Relaxed crystal structures

RbLiAg2Cl4 (I222), relaxed in r2SCAN+rVV10:
{"group": "I222", "cell": {"a": 6.816, "b": 7.202, "c": 7.938}, "sites": [["Rb", "2a", 0, 0, 0], ["Li", "2c", 0, 0, 0.5], ["Ag", "4j", 0, 0.5, 0.1846], ["Cl", "8k", 0.2031, 0.194, 0.3388]]}

Li8AsCl5 (C2/m), relaxed in r2SCAN+rVV10:
{"group": "C2/m", "cell": {"a": 6.999, "b": 11.791, "c": 7.118, "beta": 110.45}, "sites": [["As", "2a", 0, 0, 0], ["Cl", "4g", 0, 0.335, 0], ["Cl", "2d", 0.5, 0, 0.5], ["Cl", "4h", 0, 0.1582, 0.5], ["Li", "4i", 0.1458, 0, 0.392], ["Li", "4i", 0.3835, 0, 0.1496], ["Li", "8j", 0.8884, 0.1682, 0.1536]]}

Li8AsCl5 (P-6m2), relaxed in r2SCAN+rVV10:
{"group": "P-6m2", "cell": {"a": 4.197, "c": 17.245}, "sites": [["As", "1a", 0, 0, 0], ["Li", "1c", "1/3", "2/3", 0], ["Li", "2i", "2/3", "1/3", 0.0693], ["Cl", "2i", "2/3", "1/3", 0.2022], ["Li", "2g", 0, 0, 0.1882], ["Cl", "2g", 0, 0, 0.3503], ["Li", "2i", "2/3", "1/3", 0.3536], ["Cl", "1f", "2/3", "1/3", 0.5], ["Li", "1b", 0, 0, 0.5]]}

Li8TeCl6 (Fm-3m), relaxed in r2SCAN+rVV10:
{"group": "Fm-3m", "cell": {"a": 10.676}, "sites": [["Te", "4a", 0, 0, 0], ["Cl", "24d", 0, 0.25, 0.25], ["Li", "8c", 0.25, 0.25, 0.25], ["Li", "24e", 0.2344, 0, 0]]}

Li6AlCl9 (P-31m), relaxed in r2SCAN+rVV10:
{"group": "P-31m", "cell": {"a": 6.215, "c": 8.579}, "sites": [["Al", "1a", 0, 0, 0], ["Cl", "6k", 0.3062, 0, 0.1579], ["Li", "6k", 0.6726, 0, 0.3288], ["Cl", "1b", 0, 0, 0.5], ["Cl", "2d", "1/3", "2/3", 0.5]]}
